Relaxed point defects in Ta4Nb4NiBeSi2 (P4/nbm)

Each is one defect in a periodic cell, named by the atoms that it adds and removes. Nearby atoms may have rearranged, and its site needn't be the most stable one. Unless it was free, the lattice is the bulk crystal's, which may come from another functional.

One Ta vacancy (Be8Nb32Ni8Si16Ta31), relaxed in r2SCAN:
95
Lattice="-12.3217 0 0 6.1609 6.1609 9.9301 0 24.6434 19.8602" pbc="T T T"
Ta -10.186 1.007 1.173
Ta -4.059 0.975 1.205
Si -9.302 3.088 2.5
Si -3.063 3.064 2.482
Nb -1.003 4.046 3.78
Nb -7.162 4.051 3.752
Be -6.168 6.14 4.96
Be 0.005 6.144 4.971
Nb -5.166 4.061 6.188
Nb 1.001 4.072 6.205
Nb -8.255 5.154 6.187
Nb -2.081 5.159 6.17
Nb -10.24 7.131 6.184
Nb -4.08 7.127 6.158
Si -6.158 6.16 7.449
Si -0.023 6.166 7.469
Ta -2.134 7.205 8.749
Ta -5.132 8.254 8.705
Ta 0.972 8.266 8.737
Ta -7.151 10.188 8.708
Ta -8.232 7.155 8.752
Ta -1.059 10.184 8.753
Ni -6.157 6.185 9.949
Ni -0.011 6.173 9.933
Ni -0.012 12.297 9.927
Ni 3.106 9.217 9.957
Ni -6.131 12.239 9.96
Ta -1.049 8.287 11.136
Ta 0.978 10.205 11.144
Ta -8.291 11.34 11.131
Ta -2.099 11.292 11.138
Ta -10.224 13.294 11.133
Ta -4.046 13.291 11.148
Ta 5.323 8.386 11.164
Ni -5.047 10.292 11.202
Si -6.142 12.23 12.378
Si -0.009 12.309 12.415
Si -9.234 15.393 12.418
Si -3.073 15.394 12.428
Nb -4.074 11.325 13.698
Nb 2.084 11.31 13.682
Nb -8.231 13.303 13.682
Nb -2.096 13.293 13.681
Nb -5.173 14.369 13.661
Nb 0.992 14.402 13.682
Nb -7.136 16.394 13.671
Nb -0.983 16.397 13.681
Be -9.233 15.395 14.878
Be -3.081 15.39 14.893
Be -12.314 18.482 14.897
Be -6.156 18.476 14.897
Nb -0.986 14.396 16.119
Nb 5.188 14.402 16.087
Nb -5.17 16.385 16.103
Nb 0.985 16.384 16.078
Nb -8.247 17.5 16.098
Nb -2.065 17.477 16.124
Nb -10.218 19.457 16.116
Nb -4.076 19.469 16.108
Si 3.079 15.389 17.274
Si -3.085 15.384 17.361
Si -6.163 18.449 17.401
Si 0.054 18.443 17.401
Si -3.071 21.543 17.394
Si -9.239 21.554 17.384
Ta -4.046 17.482 18.664
Ta -8.296 19.413 18.653
Ta -2.068 19.434 18.669
Ta -5.181 20.567 18.661
Ta 0.993 20.554 18.678
Ta -7.139 22.536 18.664
Ta -0.967 22.535 18.672
Ta 2.122 17.341 18.758
Ni -3.069 21.553 19.868
Ni 3.083 21.552 19.858
Ta -0.963 20.546 21.085
Ta 5.176 20.565 21.055
Ta -5.183 22.543 21.067
Ta 0.99 22.539 21.067
Ta -8.266 23.669 21.071
Ta -2.088 23.658 21.067
Si -6.167 24.661 22.336
Si 0.023 24.658 22.321
Nb -4.069 23.653 23.613
Nb 2.089 23.65 23.616
Nb -8.243 25.628 23.634
Nb -2.07 25.629 23.602
Nb -5.17 26.732 23.617
Nb 0.965 26.722 23.637
Be -3.079 27.708 24.835
Be 3.082 27.712 24.837
Nb -0.988 26.714 26.048
Nb 5.18 26.705 26.061
Ta -4.056 29.832 28.589
Ta 2.103 29.825 28.59

One Nb vacancy (Be8Nb31Ni8Si16Ta32), relaxed in r2SCAN:
95
Lattice="-12.3217 0 0 6.1609 6.1609 9.9301 0 24.6434 19.8602" pbc="T T T"
Ta -10.203 1.001 1.215
Ta -4.063 0.977 1.2
Si -3.079 3.081 2.483
Nb -7.096 4.054 3.764
Nb -1.003 4.052 3.75
Be -0.017 6.186 4.987
Nb 1.008 4.088 6.124
Nb -5.174 4.077 6.177
Nb -8.232 5.191 6.199
Nb -2.089 5.177 6.166
Nb -10.211 7.171 6.199
Nb -4.073 7.154 6.175
Si -6.156 6.173 7.442
Si 0.005 6.161 7.417
Ta -8.263 7.139 8.715
Ta -2.094 7.147 8.724
Ta -5.177 8.27 8.736
Ta 0.983 8.257 8.716
Ta -7.132 10.225 8.736
Ta -0.982 10.225 8.733
Ni -6.156 6.165 9.929
Ni -0.002 6.158 9.926
Ni -9.237 9.246 9.929
Ni -3.078 9.237 9.927
Ta -0.993 8.257 11.133
Ta 5.187 8.267 11.127
Ta 0.981 10.224 11.136
Ta -8.24 11.36 11.146
Ta -2.081 11.356 11.102
Ta -10.227 13.297 11.138
Ta -4.047 13.321 11.102
Ta -5.18 10.222 11.16
Si -0.015 12.323 12.437
Si -9.242 15.395 12.422
Si -3.08 15.387 12.437
Si -3.096 9.33 12.474
Si -6.072 12.306 12.474
Nb 2.097 11.341 13.681
Nb -2.206 13.196 13.688
Nb -8.219 13.3 13.672
Nb 0.984 14.41 13.682
Nb -5.188 14.467 13.694
Nb -7.153 16.391 13.677
Nb -0.992 16.386 13.682
Be -0.006 12.327 14.882
Be -9.241 15.398 14.89
Be -3.075 15.396 14.882
Be -6.166 18.48 14.896
Nb -0.995 14.407 16.073
Nb 5.165 14.42 16.117
Nb -5.164 16.389 16.107
Nb 0.991 16.393 16.114
Nb -8.251 17.494 16.107
Nb -2.087 17.49 16.105
Nb -10.23 19.472 16.107
Nb -4.064 19.474 16.096
Si -3.068 15.407 17.372
Si 3.077 15.404 17.368
Si -6.157 18.482 17.366
Si 0.002 18.48 17.368
Ta -5.176 20.589 18.643
Ta -7.134 22.548 18.643
Ta -0.985 22.546 18.646
Ta -4.057 17.505 18.659
Ta 2.095 17.497 18.665
Ta -8.257 19.467 18.656
Ta -2.094 19.468 18.654
Ta 0.984 20.581 18.663
Ni -6.151 18.493 19.854
Ni -0.004 18.485 19.858
Ni -9.231 21.572 19.854
Ni -3.083 21.561 19.856
Ta -0.984 20.57 21.063
Ta 5.173 20.575 21.083
Ta -5.184 22.54 21.055
Ta 0.983 22.544 21.066
Ta -8.266 23.658 21.068
Ta -2.103 23.661 21.061
Si 0.001 24.645 22.343
Si -6.168 24.642 22.352
Nb -4.078 23.646 23.608
Nb 2.1 23.66 23.611
Nb -2.091 25.632 23.609
Nb -8.263 25.665 23.602
Nb -5.172 26.731 23.607
Nb 0.972 26.721 23.611
Be -6.165 24.644 24.821
Be -3.083 27.719 24.826
Be 3.105 27.706 24.847
Nb 5.179 26.728 26.047
Nb -0.972 26.752 26.051
Si -3.081 27.728 27.296
Si 3.081 27.729 27.277
Ta -4.058 29.828 28.589
Ta 2.089 29.813 28.588

One Ni vacancy (Be8Nb32Ni7Si16Ta32), relaxed in r2SCAN:
95
Lattice="-12.3217 0 0 6.1609 6.1609 9.9301 0 24.6434 19.8602" pbc="T T T"
Ni -6.161 0 0
Ta -10.292 0.946 1.192
Ta -4.049 0.969 1.207
Si -9.252 3.053 2.469
Nb -7.158 4.067 3.74
Nb -0.989 4.068 3.756
Be -3.079 3.082 4.965
Be 0 6.161 4.965
Nb -5.167 4.056 6.152
Nb 1.004 4.072 6.188
Nb -8.266 5.167 6.152
Nb -2.093 5.171 6.174
Nb -10.229 7.15 6.174
Nb -4.056 7.155 6.152
Si -6.161 6.161 7.339
Si 0 6.161 7.438
Si -9.231 9.214 7.461
Si -3.108 9.231 7.461
Ta -8.191 7.107 8.738
Ta -2.111 7.13 8.723
Ta -5.215 8.191 8.738
Ta 0.982 8.255 8.733
Ta -7.13 10.21 8.723
Ta -0.991 10.214 8.73
Ni -3.101 9.22 9.93
Ni 3.101 9.22 9.93
Ni -6.161 12.322 9.93
Ni 0 12.322 9.93
Ta 5.215 8.191 11.122
Ta -0.982 8.255 11.127
Ta -5.192 10.21 11.137
Ta 0.991 10.214 11.131
Ta -8.255 11.34 11.127
Ta -2.108 11.33 11.131
Ta -10.214 13.313 11.131
Ta -4.067 13.304 11.127
Si 3.108 9.231 12.399
Si -6.161 12.322 12.422
Si 0 12.322 12.405
Nb -4.072 11.318 13.672
Nb 2.094 11.325 13.67
Nb -8.249 13.326 13.672
Nb -2.094 13.319 13.67
Nb -5.171 14.414 13.686
Nb 0.997 14.415 13.67
Nb -7.155 16.378 13.708
Nb -1.004 16.394 13.672
Be 0 12.322 14.872
Be -3.082 15.401 14.895
Be 3.079 15.404 14.895
Be -6.161 18.483 14.918
Be 0 18.483 14.895
Nb -0.994 14.426 16.082
Nb 5.157 14.41 16.118
Nb -5.164 16.389 16.12
Nb 0.989 16.39 16.104
Nb -8.255 17.485 16.12
Nb -2.088 17.479 16.118
Nb -10.233 19.487 16.118
Nb -4.067 19.48 16.12
Si -6.161 18.483 17.385
Si 0 18.483 17.368
Si -3.053 21.574 17.391
Ta -4.053 17.491 18.66
Ta 2.094 17.5 18.663
Ta -8.269 19.474 18.66
Ta -2.094 19.465 18.663
Ta -5.17 20.591 18.66
Ta 0.969 20.594 18.653
Ta -7.143 22.55 18.663
Ta -0.946 22.613 18.668
Ni -3.059 21.584 19.86
Ni 3.059 21.584 19.86
Ta -0.969 20.594 21.067
Ta 5.17 20.591 21.061
Ta -5.179 22.55 21.057
Ta 0.946 22.613 21.052
Ta -8.272 23.674 21.067
Ta -2.03 23.697 21.052
Si -3.07 21.59 22.329
Si 3.053 21.574 22.329
Si -6.161 24.643 22.352
Si 0 24.643 22.451
Nb 2.105 23.649 23.638
Nb -4.068 23.654 23.616
Nb -8.253 25.633 23.616
Nb -2.105 25.637 23.638
Nb -5.157 26.732 23.602
Nb 0.994 26.748 23.638
Be 3.082 27.722 24.825
Nb 5.171 26.736 26.034
Nb -0.997 26.737 26.05
Si -3.091 27.751 27.321
Ta 2.111 29.835 28.584
Ta -4.131 29.858 28.598

One Be vacancy (Be7Nb32Ni8Si16Ta32), relaxed in r2SCAN:
95
Lattice="-12.3217 0 0 6.1609 6.1609 9.9301 0 24.6434 19.8602" pbc="T T T"
Ni -6.161 0 0
Ta -10.217 0.982 1.183
Ta -4.058 0.982 1.207
Si -9.254 3.069 2.511
Si -3.069 3.068 2.511
Nb -7.159 4.07 3.759
Nb -0.971 4.064 3.752
Be -6.161 6.161 4.965
Be 0 6.161 4.965
Nb -5.162 4.07 6.171
Nb 0.971 4.064 6.178
Nb -8.252 5.162 6.171
Nb -2.086 5.171 6.172
Nb -10.236 7.151 6.172
Nb -4.07 7.159 6.171
Si -6.161 6.161 7.432
Si 0 6.161 7.439
Ta -8.267 7.146 8.712
Ta -2.098 7.148 8.72
Ta -5.175 8.267 8.712
Ta 0.982 8.264 8.723
Ta -7.148 10.224 8.72
Ta -0.982 10.217 8.747
Ni -6.161 6.161 9.905
Ni -3.083 9.244 9.93
Ni 3.078 9.239 9.93
Ni -6.161 12.322 9.93
Ni 0 12.322 9.955
Ta -0.987 8.258 11.14
Ta 5.179 8.266 11.113
Ta -5.179 10.219 11.137
Ta 0.985 10.215 11.148
Ta -8.258 11.335 11.14
Ta -2.107 11.336 11.148
Ta -10.215 13.307 11.148
Ta -4.063 13.309 11.14
Si -6.161 12.322 12.421
Si 0 12.322 12.428
Si -9.229 15.414 12.441
Si -3.092 15.415 12.441
Nb -4.075 11.332 13.688
Nb 2.091 11.323 13.689
Nb -8.247 13.312 13.688
Nb -2.091 13.32 13.689
Nb -5.19 14.418 13.683
Nb 0.998 14.413 13.689
Nb -7.138 16.44 13.676
Nb -0.99 16.397 13.688
Be -9.221 15.422 14.895
Be -3.101 15.422 14.895
Be 0 18.483 14.895
Nb -0.998 14.413 16.101
Nb 5.19 14.418 16.108
Nb -5.184 16.44 16.114
Nb 0.99 16.397 16.102
Nb -8.203 17.506 16.114
Nb -2.097 17.512 16.108
Nb -10.225 19.453 16.108
Nb -4.119 19.459 16.114
Si -3.093 15.414 17.35
Si 3.092 15.415 17.35
Si -6.161 18.483 17.437
Si 0 18.483 17.369
Ta -0.985 22.537 18.642
Ta -4.056 17.5 18.678
Ta 2.103 17.501 18.653
Ta -8.266 19.465 18.678
Ta -2.103 19.464 18.653
Ta -5.179 20.587 18.678
Ta 0.987 20.58 18.65
Ta -7.143 22.54 18.653
Ni -9.239 21.565 19.86
Ni -3.078 21.561 19.86
Ta 0.982 22.539 21.043
Ta -2.105 23.661 21.043
Ta -0.982 20.586 21.067
Ta 5.175 20.589 21.078
Ta -5.174 22.546 21.07
Ta -8.264 23.662 21.067
Si 0 24.643 22.283
Si -6.161 24.643 22.352
Nb -4.064 23.673 23.613
Nb 2.042 23.667 23.606
Nb -8.258 25.614 23.613
Nb -2.042 25.62 23.606
Nb -5.171 26.729 23.618
Nb 0.977 26.686 23.606
Be -3.06 27.704 24.825
Be 3.06 27.704 24.825
Nb -0.977 26.686 26.044
Nb 5.171 26.729 26.032
Si -3.068 27.712 27.28
Si 3.069 27.711 27.28
Ta -4.054 29.819 28.572
Ta 2.098 29.817 28.581

One Si vacancy (Be8Nb32Ni8Si15Ta32), relaxed in r2SCAN:
95
Lattice="-12.3217 0 0 6.1609 6.1609 9.9301 0 24.6434 19.8602" pbc="T T T"
Ta -10.313 0.933 1.208
Ta -4.05 0.959 1.199
Si -9.283 3.039 2.492
Si -3.039 3.038 2.492
Nb -7.173 4.057 3.743
Nb -0.955 4.057 3.757
Nb -5.16 4.056 6.148
Nb -8.266 5.16 6.148
Nb -4.056 7.162 6.148
Nb 0.985 4.067 6.178
Nb -2.086 5.16 6.165
Nb -10.235 7.161 6.165
Si -6.161 6.161 7.374
Si 0 6.161 7.434
Ta -8.259 7.14 8.698
Ta -2.099 7.141 8.727
Ta -5.182 8.259 8.698
Ta 0.991 8.26 8.728
Ta -7.141 10.223 8.727
Ta -0.988 10.214 8.742
Ni -6.161 6.161 9.815
Ni -3.101 9.213 9.942
Ni 3.109 9.221 9.942
Ni -6.161 12.322 9.932
Ni 0 12.322 9.955
Ta 5.227 8.169 11.138
Ta -0.986 8.262 11.141
Ta -5.202 10.211 11.129
Ta 0.998 10.211 11.143
Ta -8.262 11.335 11.141
Ta -2.111 11.323 11.143
Ta -10.211 13.32 11.143
Ta -4.06 13.308 11.141
Si -6.161 12.322 12.419
Si 0 12.322 12.423
Nb -4.072 11.329 13.675
Nb 2.104 11.31 13.673
Nb -8.249 13.315 13.675
Nb -2.104 13.334 13.673
Nb -5.206 14.425 13.687
Nb 1.012 14.426 13.673
Nb -0.993 16.394 13.675
Nb -7.091 16.5 13.664
Be -6.161 12.322 14.893
Be 0 12.322 14.869
Be -9.206 15.429 14.872
Be -3.107 15.437 14.872
Be -6.161 18.483 15.045
Nb -1.001 14.427 16.078
Nb 5.176 14.415 16.108
Nb -5.172 16.398 16.132
Nb 1 16.396 16.095
Nb -8.245 17.494 16.132
Nb -2.094 17.498 16.108
Nb -10.228 19.468 16.108
Nb -4.077 19.471 16.132
Si -3.076 15.407 17.366
Si 3.085 15.398 17.366
Si -6.161 18.483 17.41
Si 0 18.483 17.364
Ta -0.979 22.545 18.628
Ta -4.053 17.495 18.672
Ta 2.099 17.492 18.658
Ta -8.269 19.47 18.672
Ta -2.099 19.473 18.658
Ta -5.173 20.591 18.672
Ta 0.98 20.582 18.657
Ta -7.151 22.544 18.658
Ni -3.06 21.591 19.872
Ni 3.052 21.583 19.872
Ni -6.161 24.643 19.862
Ta -0.959 20.593 21.059
Ta 5.163 20.593 21.073
Ta -5.175 22.542 21.071
Ta 0.933 22.635 21.068
Ta -8.272 23.684 21.059
Ta -2.008 23.71 21.068
Si -6.161 24.643 22.349
Si -3.038 21.604 22.353
Si 3.039 21.605 22.353
Nb -4.057 23.688 23.617
Nb 1.983 23.713 23.594
Nb -8.264 25.599 23.617
Nb -1.983 25.573 23.594
Nb 0.93 26.626 23.594
Nb -5.168 26.732 23.605
Be -6.161 24.643 24.823
Be -3.054 27.689 24.802
Be 3.045 27.697 24.802
Nb 5.16 26.73 26.025
Nb -0.989 26.728 26.062
Si -3.084 27.719 27.296
Si 3.075 27.728 27.296
Ta -4.063 29.825 28.558
Ta 2.099 29.824 28.587
